Relaxed structures: β-In0.25Ga1.75O3/β-Ga2O3 on β-Al0.75In0.5Ga0.75O3(001)

Each layer is strained to the substrate's lattice, and an alloy is one ordered cell. In a superlattice, the layers' middles were held while the interfaces relaxed.

A superlattice of the two layers (Ga38In2O60), relaxed in r2SCAN:
100
Lattice="12.45 0 0 0 3.084 0 5.5742 0 28.2498" pbc="T T T"
O 1.872 0 0.601
O 8.05 1.542 0.603
Ga 4.822 1.542 1.136
Ga 11.076 0 1.178
O 5.811 0 1.414
O 12.06 1.542 1.452
Ga 1.545 1.542 1.748
Ga 7.748 0 1.756
O 9.668 0 2.42
O 3.451 1.542 2.419
O 1.381 0 3.162
O 7.6 1.542 3.159
Ga 3.291 0 3.836
Ga 9.514 1.542 3.837
O 5.229 0 4.135
O 11.449 1.542 4.141
Ga 12.436 0 4.419
Ga 6.211 1.542 4.419
O 9.198 0 4.985
O 2.973 1.542 4.985
O 12.905 0 6.194
O 6.68 1.542 6.194
Ga 9.667 0 6.76
Ga 3.442 1.542 6.76
O 4.428 0 7.035
O 10.653 1.542 7.035
Ga 6.364 0 7.341
Ga 12.589 1.542 7.341
O 8.275 0 8.016
O 2.05 1.542 8.016
O 12.43 0 8.752
O 6.205 1.542 8.752
Ga 1.891 0 9.427
Ga 8.116 1.542 9.427
O 3.827 0 9.733
O 10.052 1.542 9.733
Ga 11.037 0 10.016
Ga 4.816 1.542 10.022
O 7.804 0 10.582
O 14.034 1.542 10.579
O 11.496 0 11.792
O 5.301 1.542 11.796
Ga 8.264 0 12.367
Ga 14.507 1.542 12.355
O 3.048 0 12.639
O 9.246 1.542 12.64
Ga 11.178 1.542 12.945
Ga 4.996 0 12.957
O 13.105 1.542 13.602
O 6.896 0 13.656
O 11.026 0 14.351
O 4.837 1.542 14.362
Ga 12.934 0 15.008
Ga 6.753 1.542 15.089
O 14.864 0 15.334
O 8.698 1.542 15.388
Ga 3.414 1.542 15.579
Ga 9.682 0 15.674
O 12.574 1.542 16.145
O 6.479 0 16.252
O 4.012 1.542 17.297
O 10.158 0 17.46
Ga 12.973 1.542 17.931
Ga 6.939 0 18.045
O 13.939 0 18.209
O 7.92 1.542 18.323
In 16.036 0 18.637
Ga 9.818 1.542 18.633
O 11.699 1.542 19.299
O 5.65 0 19.411
O 9.663 0 20.047
O 15.94 1.542 20.168
Ga 11.559 0 20.699
Ga 5.457 1.542 20.832
O 13.497 0 21.003
O 7.381 1.542 21.124
Ga 14.471 1.542 21.314
Ga 8.355 0 21.393
O 11.225 1.542 21.848
O 5.152 0 21.978
O 15.092 1.542 23.013
O 8.824 0 23.179
Ga 11.617 1.542 23.641
Ga 5.593 0 23.769
O 12.582 0 23.918
O 6.573 1.542 24.043
In 14.666 0 24.35
Ga 8.479 1.542 24.347
O 10.357 1.542 25.023
O 16.735 0 25.103
O 8.331 0 25.772
O 14.575 1.542 25.895
Ga 10.235 0 26.434
Ga 16.537 1.542 26.51
O 12.18 0 26.734
O 6.008 1.542 26.809
Ga 6.984 0 27.07
Ga 13.137 1.542 27.09
O 16.207 0 27.648
O 9.943 1.542 27.599
